Mg2MnI6 (C2/m)

Mg2MnI6 was derived from Mg2CdI6 (C2/m; itself a constructed crystal) by replacing Cd by Ca, then replacing Ca by Mn.

How was it computed?
r2SCAN+rVV10: meta-GGA DFT, gave the structure
HSE06: hybrid DFT, at the r2SCAN+rVV10 geometry
rVV10: plane-wave DFT, relaxed for itself

Computing times, on virtual CPUs of a shared AMD EPYC server
Method | k-points | One run
r2SCAN+rVV10 | 7×4×7 | 2.8 min on 6 CPUs
rVV10 | 7×4×7 | 1.7 min on 2 CPUs
HSE06 | 7×4×7 | 74 s on 16 CPUs
DSH | 4×2×4 | 2 min on 4 CPUs
PBEsol+DMFT (w2dynamics) | 8×4×8 | not given
One run is the wall time to compute the 9-atom cell from scratch, at fixed geometry with those k-points, plus any analysis of its bands, orbitals and charges, which differs between methods. One run of DSH leaves out the run for its permittivity. DMFT's k-points and times are for primitive cells, which can have fewer atoms, and one run covers its bands and all the iterations of its loop.

Spin-orbit coupling is left out of the properties listed below, though the crystal holds I. The formation energy's elemental references include the I2 molecule and antiferromagnetic fcc Mn. Bulk Mg2MnI6 was computed with parallel spins. At its relaxed geometry under rVV10, the lower of two antiparallel starts ends within 15 meV per magnetic atom, so the true order is left open.

Where are the atoms?
The crystal is monoclinic, C2/m (No. 12), with a = 18.231 Å, b = 4.142 Å, c = 8.381 Å, β = 104.2°. Its sites are Mg 4i (0.6665, 0, 0.333); Mn 2a (0, 0, 0); I 4i (0.1644, 0, 0.087), 4i (0.1682, 0, 0.579), 4i (0.5014, 0, 0.244). Mg has 6 I at 2.92 Å; Mn has 6 I at 2.90 to 2.91 Å.

What does the calculation predict?
Property | r2SCAN+rVV10 | HSE06 | rVV10
Band gap (eV) | 2.37 | 3.57 | 1.26
Formation energy (eV/atom) | −1.363 | n/a | −1.176
Spin moment per atom (μB) | 0.56 | 0.56 | 0.56
Volume per atom (Å³) | 34.08 | n/a | 34.39
Bulk modulus (GPa) | n/a | n/a | 20
Harmonic-mean electron mass (m_e) | n/a | 0.891 | n/a

In r2SCAN+rVV10 the valence edge is mainly I p; the conduction edge is mainly Mn d. The hybrid DSH in a DFT program disagrees on the band gap, giving 4.66 eV. Dynamical mean-field theory (PBEsol+DMFT in w2dynamics; U = 6.8 eV and J = 0.76 eV on Mn d; a static U of 3 eV on I p) describes the paramagnet at 600 K. Such results depend on U and J, and a gap is typically 0.6 eV off. The paramagnet is an insulator, whose states are 21% Mn d just below the gap and 2% just above. It has a gap of about 3.6 eV and unscreened d moments of up to 4.9 μB.

What is known of its stability?
At 0 K, r2SCAN+rVV10 finds no imaginary vibration at the zone centre.